Relaxed structures: Pm-3n Cr3Si(100) on Im-3m W(100)

5 cells of Cr3Si(100) on 10 of W(100), with [02-1] along [03-1]; the film is strained by +0.0% and +0.0% in the plane and +0.1% along its normal. The learned potential PET-MAD placed the film on the substrate, for up to three pairs of terminations. DFT then relaxed up to 6 Å on each side of the interface, with the rest of the substrate held and the rest of the film rigid, and the same atoms of each slab alone.

The interface (90 Cr, 30 Si and 80 W atoms), relaxed in r2SCAN+rVV10:
200
Lattice="3.1589 9.4765 0 -9.4765 3.1589 0 0 0 38.4" pbc="T T F"
W -4.732 1.579 6.939
W -1.573 1.579 6.939
W -7.891 4.738 6.939
W -4.732 4.738 6.939
W -1.573 4.738 6.939
W -7.891 7.897 6.939
W -4.732 7.897 6.939
W -1.573 7.897 6.939
W 1.586 7.897 6.939
W -4.732 11.056 6.939
W -9.474 3.159 8.334
W -6.315 3.159 8.334
W -3.156 3.159 8.334
W 0.002 3.159 8.334
W -6.315 6.318 8.334
W -3.156 6.318 8.334
W 0.002 6.318 8.334
W -6.315 9.477 8.334
W -3.156 9.477 8.334
W 0.002 9.477 8.334
W -4.738 1.58 9.984
W -1.579 1.579 9.984
W -7.897 4.738 9.984
W -4.738 4.738 9.984
W -1.579 4.738 9.984
W 1.58 4.738 9.984
W -4.738 7.897 9.984
W -1.579 7.897 9.984
W 1.58 7.897 9.984
W -4.738 11.056 9.984
W 0 0 11.528
W -6.318 3.159 11.528
W -3.159 3.159 11.528
W 0 3.159 11.528
W -6.318 6.318 11.528
W -3.159 6.318 11.528
W 0 6.318 11.528
W -6.318 9.476 11.528
W -3.159 9.477 11.528
W 0 9.476 11.528
W -1.581 1.582 13.103
W -4.727 4.743 13.103
W -1.567 4.745 13.12
W 1.581 4.747 13.132
W -7.898 4.755 13.095
W -4.738 7.9 13.114
W -1.583 7.891 13.128
W 1.571 7.891 13.119
W -1.585 11.048 13.093
W -4.752 11.058 13.11
W -3.148 3.155 14.649
W -0.009 0.008 14.66
W -6.325 3.169 14.665
W 0.018 3.172 14.694
W -6.298 6.34 14.682
W -3.137 6.319 14.702
W -6.331 9.485 14.71
W -3.171 9.474 14.683
W -0.009 9.461 14.678
W 0.001 6.311 14.755
W -1.583 1.585 16.215
W -4.704 4.698 16.209
W -7.851 4.772 16.189
W -4.763 11.116 16.24
W -1.638 11.052 16.161
W -1.552 4.707 16.313
W -7.864 7.902 16.329
W -4.721 7.902 16.264
W -1.595 7.893 16.31
W 1.557 7.911 16.291
W -3.268 3.069 17.716
W -9.409 3.262 17.755
W -6.023 6.184 17.816
W -0.042 9.534 17.806
W -3.378 9.59 17.806
W 0.141 3.022 17.893
W -3.143 6.222 17.904
W -6.323 9.588 17.899
W -6.491 3.367 18.007
W -0.016 6.27 18.097
Cr -4.952 1.719 18.855
Cr -1.652 4.024 19.172
Cr -7.378 7.582 19.157
Cr -2.011 8.159 19.169
Cr 1.732 8.418 19.156
Si -1.434 1.46 19.759
Cr -4.202 4.445 20.079
Si -6.606 5.221 20.133
Cr -4.879 8.777 20.084
Cr -5.157 11.075 20.051
Cr -8.622 3.835 20.151
Si -2.129 5.974 20.289
Cr -4.519 6.644 20.261
Si -7.206 9.634 20.346
Cr -3.623 2.265 20.417
Cr 0.197 5.092 20.417
Cr -0.046 7.347 20.442
Cr 0.515 2.9 20.452
Cr -0.342 9.55 20.459
Si -2.891 10.131 20.459
Cr -6.198 3.007 21.13
Cr -1.808 3.691 21.425
Cr -6.9 7.42 21.407
Cr 1.993 8.75 21.404
Cr -2.402 8.06 21.465
Cr -5.467 5.408 22.447
Si -5.234 12.182 22.405
Cr -2.543 1.312 22.538
Cr -0.391 1.601 22.49
Si -4.068 3.386 22.501
Cr -7.653 5.077 22.492
Cr -3.243 5.722 22.498
Si -4.661 7.78 22.473
Cr -6.064 9.825 22.498
Si 0.398 3.986 22.585
Cr -1.021 6.045 22.56
Cr 1.179 6.353 22.567
Si -0.211 8.417 22.597
Cr -3.884 10.127 22.553
Cr -1.611 10.468 22.563
Cr -6.241 3.023 23.552
Cr -1.831 3.664 23.644
Cr -6.841 7.454 23.634
Cr 2.029 8.72 23.633
Cr -2.463 8.083 23.66
Si -1.491 1.452 24.753
Cr -3.86 2.243 24.752
Cr 0.563 2.874 24.752
Cr -8.598 3.822 24.753
Cr -4.176 4.454 24.753
Cr 0.247 5.086 24.753
Si -6.545 5.243 24.753
Si -2.123 5.875 24.753
Cr -4.492 6.665 24.752
Cr -0.069 7.297 24.752
Cr -4.808 8.876 24.753
Cr -0.385 9.508 24.753
Si -7.177 9.665 24.753
Si -2.754 10.297 24.753
Cr -5.123 11.088 24.752
Cr -6.229 3.032 25.87
Cr -1.807 3.664 25.87
Cr -6.861 7.455 25.87
Cr -2.438 8.086 25.87
Cr 1.984 8.718 25.87
Cr -2.607 1.293 26.973
Cr -0.376 1.612 26.973
Si -4.018 3.349 26.973
Si 0.405 3.981 26.973
Cr -7.661 5.083 26.973
Cr -5.43 5.402 26.973
Cr -3.238 5.715 26.973
Cr -1.007 6.034 26.973
Cr 1.184 6.347 26.973
Si -4.649 7.771 26.973
Si -0.227 8.403 26.973
Cr -6.061 9.825 26.973
Cr -3.87 10.138 26.973
Cr -1.639 10.457 26.973
Si -5.281 12.193 26.973
Cr -6.229 3.032 28.124
Cr -1.807 3.663 28.124
Cr -6.861 7.454 28.124
Cr -2.438 8.086 28.124
Cr 1.984 8.718 28.124
Si -1.492 1.453 29.154
Cr -3.865 2.267 29.195
Cr 0.558 2.899 29.195
Cr -8.595 3.798 29.196
Cr -4.173 4.43 29.196
Cr 0.25 5.062 29.196
Si -6.546 5.244 29.154
Si -2.124 5.875 29.154
Cr -4.496 6.689 29.195
Cr -0.074 7.321 29.195
Cr -4.805 8.852 29.196
Cr -0.382 9.484 29.196
Si -7.178 9.666 29.154
Si -2.755 10.298 29.154
Cr -5.128 11.112 29.195
Cr -6.23 3.034 30.471
Cr -1.808 3.666 30.471
Cr -6.862 7.456 30.471
Cr -2.44 8.088 30.471
Cr 1.983 8.72 30.471
Cr -2.668 1.284 31.245
Cr -0.316 1.618 31.242
Cr -7.722 5.075 31.245
Cr -5.37 5.409 31.242
Cr -3.3 5.707 31.245
Cr -0.948 6.041 31.242
Cr 1.122 6.339 31.245
Cr -6.002 9.831 31.242
Cr -3.932 10.129 31.245
Cr -1.58 10.463 31.242
Si -4.02 3.347 31.478
Si 0.402 3.979 31.478
Si -4.652 7.77 31.478
Si -0.23 8.401 31.478
Si -5.284 12.192 31.478

The strained slab of Pm-3n Cr3Si(100) alone (90 Cr and 30 Si atoms), relaxed in r2SCAN+rVV10:
120
Lattice="3.1589 9.4765 0 -9.4765 3.1589 0 0 0 25.6" pbc="T T F"
Cr -6.265 3.041 6.722
Cr -1.754 3.687 6.721
Cr -6.897 7.464 6.725
Cr -2.439 8.101 6.722
Cr 1.981 8.734 6.724
Si -1.495 1.469 7.564
Si -6.544 5.257 7.564
Si -2.127 5.89 7.564
Si -7.178 9.681 7.566
Si -2.75 10.313 7.564
Cr -3.867 2.263 7.734
Cr 0.558 2.892 7.733
Cr -8.596 3.834 7.735
Cr -4.173 4.47 7.738
Cr 0.252 5.096 7.732
Cr -4.501 6.685 7.734
Cr -0.078 7.317 7.733
Cr -4.803 8.893 7.739
Cr -0.378 9.517 7.735
Cr -5.13 11.104 7.735
Cr -6.23 3.047 8.766
Cr -1.808 3.68 8.765
Cr -6.863 7.47 8.77
Cr -2.44 8.102 8.766
Cr 1.981 8.734 8.769
Cr -2.586 1.312 9.884
Cr -0.399 1.623 9.886
Si -4.019 3.364 9.928
Si 0.401 3.995 9.93
Cr -7.64 5.103 9.886
Cr -5.454 5.415 9.885
Cr -3.218 5.735 9.884
Cr -1.032 6.047 9.885
Cr 1.204 6.367 9.885
Si -4.651 7.785 9.93
Si -0.23 8.418 9.93
Cr -6.086 9.837 9.886
Cr -3.849 10.157 9.885
Cr -1.662 10.47 9.884
Si -5.282 12.208 9.931
Cr -6.228 3.048 11.066
Cr -1.81 3.679 11.066
Cr -6.863 7.47 11.066
Cr -2.44 8.102 11.066
Cr 1.981 8.734 11.066
Si -1.493 1.468 12.146
Cr -3.862 2.258 12.146
Cr 0.561 2.89 12.146
Cr -8.6 3.838 12.146
Cr -4.178 4.47 12.146
Cr 0.244 5.101 12.146
Si -6.547 5.259 12.146
Si -2.125 5.89 12.146
Cr -4.494 6.681 12.146
Cr -0.071 7.312 12.146
Cr -4.81 8.892 12.146
Cr -0.387 9.524 12.146
Si -7.179 9.681 12.146
Si -2.756 10.313 12.146
Cr -5.125 11.103 12.146
Cr -6.231 3.048 13.263
Cr -1.809 3.68 13.263
Cr -6.863 7.47 13.263
Cr -2.441 8.102 13.263
Cr 1.982 8.734 13.263
Cr -2.609 1.308 14.366
Cr -0.378 1.627 14.366
Si -4.02 3.364 14.366
Si 0.403 3.996 14.366
Cr -7.663 5.099 14.366
Cr -5.432 5.418 14.366
Cr -3.241 5.731 14.366
Cr -1.01 6.05 14.366
Cr 1.182 6.363 14.366
Si -4.651 7.787 14.366
Si -0.229 8.418 14.366
Cr -6.064 9.841 14.366
Cr -3.872 10.153 14.366
Cr -1.641 10.472 14.366
Si -5.283 12.209 14.366
Cr -6.231 3.047 15.517
Cr -1.809 3.679 15.517
Cr -6.863 7.47 15.517
Cr -2.441 8.101 15.517
Cr 1.982 8.733 15.517
Si -1.494 1.469 16.547
Si -6.548 5.259 16.547
Si -2.126 5.891 16.547
Si -7.18 9.682 16.547
Si -2.758 10.313 16.547
Cr -3.867 2.283 16.588
Cr 0.556 2.914 16.588
Cr -8.597 3.814 16.589
Cr -4.175 4.445 16.589
Cr 0.247 5.077 16.589
Cr -4.498 6.705 16.588
Cr -0.076 7.337 16.588
Cr -4.807 8.868 16.589
Cr -0.384 9.5 16.589
Cr -5.13 11.127 16.588
Cr -6.232 3.05 17.865
Cr -1.81 3.681 17.865
Cr -6.864 7.472 17.865
Cr -2.442 8.104 17.865
Cr 1.98 8.736 17.865
Cr -2.67 1.3 18.638
Cr -0.318 1.634 18.635
Cr -7.725 5.091 18.638
Cr -5.372 5.425 18.635
Cr -3.302 5.722 18.638
Cr -0.95 6.056 18.635
Cr 1.12 6.354 18.638
Cr -6.004 9.847 18.635
Cr -3.934 10.145 18.638
Cr -1.582 10.479 18.635
Si -4.022 3.363 18.871
Si 0.4 3.995 18.871
Si -4.654 7.785 18.871
Si -0.232 8.417 18.871
Si -5.286 12.208 18.871

The interface (90 Cr, 30 Si and 80 W atoms), relaxed in r2SCAN+rVV10:
200
Lattice="3.1589 9.4765 0 -9.4765 3.1589 0 0 0 38.4" pbc="T T F"
W -4.732 1.579 6.725
W -1.573 1.579 6.725
W -7.891 4.738 6.725
W -4.732 4.738 6.725
W -1.573 4.738 6.725
W -7.891 7.897 6.725
W -4.732 7.897 6.725
W -1.573 7.897 6.725
W 1.586 7.897 6.725
W -4.732 11.056 6.725
W -9.474 3.159 8.12
W -6.315 3.159 8.12
W -3.156 3.159 8.12
W 0.002 3.159 8.12
W -6.315 6.318 8.12
W -3.156 6.318 8.12
W 0.002 6.318 8.12
W -6.315 9.477 8.12
W -3.156 9.477 8.12
W 0.002 9.477 8.12
W -4.738 1.58 9.77
W -1.579 1.579 9.77
W -7.897 4.738 9.77
W -4.738 4.738 9.77
W -1.579 4.738 9.77
W 1.58 4.738 9.77
W -4.738 7.897 9.77
W -1.579 7.897 9.77
W 1.58 7.897 9.77
W -4.738 11.056 9.77
W 0 0 11.314
W -6.318 3.159 11.314
W -3.159 3.159 11.314
W 0 3.159 11.314
W -6.318 6.318 11.314
W -3.159 6.318 11.314
W 0 6.318 11.314
W -6.318 9.476 11.314
W -3.159 9.477 11.314
W 0 9.476 11.314
W -4.726 1.589 12.91
W -1.586 1.6 12.91
W -4.73 4.739 12.928
W -1.591 4.745 12.926
W 1.574 4.742 12.894
W -7.893 4.753 12.902
W -4.73 7.893 12.897
W -1.586 7.901 12.898
W 1.577 7.907 12.873
W -4.725 11.066 12.881
W -0.003 0.033 14.408
W -6.299 9.48 14.405
W -3.141 9.491 14.448
W -6.291 3.175 14.487
W -3.156 3.168 14.54
W -0.021 3.195 14.494
W -6.314 6.31 14.482
W -3.174 6.324 14.49
W -0.017 6.323 14.465
W -0.002 9.492 14.474
W 1.607 7.903 15.945
W -7.926 4.759 16.03
W -7.869 7.944 16.017
W -4.751 7.911 16.048
W -1.606 7.894 16.038
W -4.714 11.088 15.976
W -4.691 1.591 16.107
W -1.573 1.616 16.103
W -4.729 4.753 16.166
W -1.627 4.777 16.158
W -3.177 9.533 17.534
W 3.129 9.454 17.461
W -6.243 9.606 17.511
W -6.432 3.264 17.646
W 0.125 3.476 17.648
W -6.509 6.172 17.642
W 0.107 6.36 17.648
W 0.107 9.235 17.591
W -3.249 6.422 17.672
W -3.126 3.073 17.866
Si -1.377 7.613 19.337
Cr -1.513 0.743 19.539
Cr -4.382 4.823 19.465
Cr -2.067 5.1 19.48
Si -5.178 2.447 19.616
Cr -8.709 4.186 19.613
Si -6.462 11.248 19.568
Si -5.634 6.943 19.749
Cr -7.258 8.849 19.654
Cr -4.981 9.263 19.713
Cr -0.639 10.004 19.724
Si -0.827 3.009 19.79
Cr -6.531 4.566 19.788
Cr 0.052 5.349 19.822
Cr -2.811 9.567 19.861
Cr -7.972 6.549 20.549
Cr 0.817 7.832 20.526
Cr -3.009 2.787 20.646
Cr -3.464 7.195 20.605
Cr -4.243 11.622 20.629
Si -3.251 4.993 21.743
Cr -5.31 3.576 21.841
Cr -1.196 6.419 21.778
Cr -1.499 8.625 21.829
Cr 2.897 9.259 21.799
Si 0.559 10.043 21.819
Cr -6.273 10.191 21.825
Cr -0.58 1.964 21.89
Cr -0.895 4.212 21.882
Si -7.71 4.366 21.869
Si 1.197 5.629 21.885
Cr -5.607 5.77 21.872
Cr -5.939 7.995 21.891
Si -3.921 9.406 21.922
Cr -1.833 10.836 21.885
Cr -2.946 2.79 22.893
Cr -7.992 6.568 22.88
Cr -3.55 7.187 22.879
Cr 0.835 7.839 22.851
Cr -4.204 11.638 22.881
Si -6.422 11.313 24.039
Cr -1.52 0.728 24.07
Si -5.151 2.474 24.073
Si -0.725 3.098 24.076
Cr -8.782 4.197 24.079
Cr -6.566 4.522 24.066
Cr -4.347 4.836 24.058
Cr -2.162 5.154 24.053
Cr 0.051 5.467 24.065
Si -5.779 6.89 24.074
Si -1.357 7.519 24.05
Cr -7.206 8.946 24.088
Cr -5 9.261 24.092
Cr -2.772 9.577 24.076
Cr -0.562 9.889 24.06
Cr -2.941 2.781 25.183
Cr -7.995 6.572 25.183
Cr -3.572 7.204 25.183
Cr 0.85 7.835 25.183
Cr -4.204 11.626 25.183
Cr -0.572 1.993 26.299
Cr -5.31 3.572 26.3
Cr -0.888 4.204 26.3
Si -7.679 4.362 26.299
Si -3.257 4.993 26.299
Si 1.166 5.625 26.299
Cr -5.626 5.784 26.299
Cr -1.203 6.415 26.299
Cr -5.942 7.995 26.3
Cr -1.52 8.627 26.3
Cr 2.903 9.258 26.3
Si -3.888 9.416 26.299
Si 0.534 10.048 26.299
Cr -6.257 10.206 26.299
Cr -1.835 10.838 26.299
Cr -2.938 2.781 27.365
Cr -7.992 6.572 27.365
Cr -3.57 7.204 27.365
Cr 0.852 7.835 27.365
Cr -4.202 11.626 27.365
Cr -1.524 0.728 28.526
Si -5.151 2.467 28.491
Si -0.729 3.099 28.491
Cr -8.777 4.204 28.536
Cr -6.578 4.519 28.526
Cr -4.354 4.836 28.536
Cr -2.155 5.151 28.526
Cr 0.068 5.468 28.536
Si -5.783 6.89 28.491
Si -1.361 7.521 28.491
Cr -7.21 8.941 28.526
Cr -4.986 9.258 28.536
Cr -2.787 9.573 28.526
Cr -0.564 9.89 28.536
Si -6.415 11.312 28.491
Cr -2.938 2.781 29.699
Cr -7.993 6.572 29.699
Cr -3.57 7.203 29.699
Cr 0.852 7.835 29.699
Cr -4.202 11.626 29.699
Cr -0.558 2.056 30.702
Cr -5.279 3.513 30.705
Cr -0.857 4.144 30.705
Cr -5.613 5.847 30.702
Cr -1.19 6.479 30.702
Cr -5.911 7.935 30.705
Cr -1.488 8.567 30.705
Cr 2.934 9.198 30.705
Cr -6.244 10.269 30.702
Cr -1.822 10.901 30.702
Si -7.659 4.364 30.804
Si -3.236 4.996 30.804
Si 1.186 5.627 30.804
Si -3.868 9.418 30.804
Si 0.554 10.05 30.804
Cr -3.127 2.753 31.712
Cr -8.181 6.543 31.712
Cr -3.759 7.175 31.712
Cr 0.664 7.807 31.712
Cr -4.39 11.597 31.712

The strained slab of Pm-3n Cr3Si(100) alone (90 Cr and 30 Si atoms), relaxed in r2SCAN+rVV10:
120
Lattice="3.1589 9.4765 0 -9.4765 3.1589 0 0 0 25.6" pbc="T T F"
Si -5.123 2.597 6.68
Si -0.7 3.229 6.68
Si -5.754 7.02 6.68
Si -1.332 7.651 6.68
Si -6.386 11.442 6.68
Cr -1.466 0.857 6.934
Cr -8.784 4.337 6.934
Cr -6.521 4.648 6.934
Cr -4.361 4.969 6.934
Cr -2.098 5.279 6.934
Cr 0.061 5.601 6.934
Cr -7.152 9.07 6.934
Cr -4.993 9.391 6.934
Cr -2.73 9.702 6.934
Cr -0.571 10.023 6.934
Cr -2.912 2.913 7.74
Cr -7.966 6.704 7.74
Cr -3.543 7.336 7.74
Cr 0.879 7.968 7.74
Cr -4.175 11.758 7.74
Cr -0.543 2.137 8.993
Cr -5.281 3.69 8.993
Cr -0.859 4.322 8.993
Si -7.65 4.492 9.037
Si -3.228 5.124 9.037
Si 1.195 5.756 9.037
Cr -5.597 5.927 8.993
Cr -1.175 6.559 8.993
Cr -5.913 8.112 8.993
Cr -1.49 8.744 8.993
Cr 2.932 9.376 8.993
Si -3.86 9.547 9.037
Si 0.563 10.178 9.037
Cr -6.229 10.35 8.993
Cr -1.807 10.982 8.993
Cr -2.911 2.913 10.042
Cr -7.965 6.704 10.042
Cr -3.543 7.335 10.042
Cr 0.879 7.967 10.042
Cr -4.175 11.758 10.042
Cr -1.494 0.862 11.242
Si -5.122 2.598 11.212
Si -0.7 3.23 11.212
Cr -8.749 4.333 11.241
Cr -6.548 4.653 11.242
Cr -4.327 4.965 11.241
Cr -2.126 5.285 11.242
Cr 0.095 5.597 11.241
Si -5.754 7.02 11.212
Si -1.331 7.652 11.212
Cr -7.18 9.075 11.242
Cr -4.959 9.387 11.241
Cr -2.758 9.707 11.242
Cr -0.536 10.019 11.241
Si -6.386 11.443 11.212
Cr -2.913 2.912 12.345
Cr -7.967 6.703 12.345
Cr -3.544 7.335 12.345
Cr 0.878 7.966 12.345
Cr -4.176 11.757 12.345
Cr -0.544 2.124 13.462
Cr -5.282 3.703 13.462
Cr -0.86 4.335 13.462
Si -7.651 4.493 13.462
Si -3.229 5.124 13.462
Si 1.194 5.756 13.462
Cr -5.598 5.915 13.462
Cr -1.175 6.546 13.462
Cr -5.914 8.126 13.462
Cr -1.492 8.758 13.462
Cr 2.931 9.389 13.462
Si -3.861 9.547 13.462
Si 0.562 10.179 13.462
Cr -6.229 10.337 13.462
Cr -1.807 10.969 13.462
Cr -2.911 2.912 14.528
Cr -7.965 6.703 14.528
Cr -3.542 7.335 14.528
Cr 0.88 7.966 14.528
Cr -4.174 11.757 14.528
Cr -1.496 0.859 15.688
Si -5.123 2.598 15.654
Si -0.701 3.23 15.654
Cr -8.749 4.335 15.698
Cr -6.55 4.65 15.688
Cr -4.327 4.967 15.698
Cr -2.128 5.282 15.688
Cr 0.096 5.599 15.698
Si -5.755 7.021 15.654
Si -1.333 7.652 15.654
Cr -7.182 9.072 15.688
Cr -4.958 9.389 15.698
Cr -2.759 9.704 15.688
Cr -0.536 10.021 15.698
Si -6.387 11.443 15.654
Cr -2.91 2.912 16.861
Cr -7.965 6.702 16.861
Cr -3.542 7.334 16.861
Cr 0.88 7.966 16.861
Cr -4.174 11.757 16.861
Cr -0.531 2.187 17.864
Cr -5.251 3.643 17.867
Cr -0.829 4.275 17.867
Cr -5.585 5.978 17.864
Cr -1.162 6.61 17.864
Cr -5.883 8.066 17.867
Cr -1.461 8.698 17.867
Cr 2.962 9.329 17.867
Cr -6.216 10.4 17.864
Cr -1.794 11.032 17.864
Si -7.631 4.495 17.966
Si -3.208 5.127 17.966
Si 1.214 5.758 17.966
Si -3.84 9.549 17.966
Si 0.582 10.181 17.966
Cr -3.099 2.884 18.874
Cr -8.153 6.674 18.874
Cr -3.731 7.306 18.874
Cr 0.692 7.938 18.874
Cr -4.362 11.728 18.874
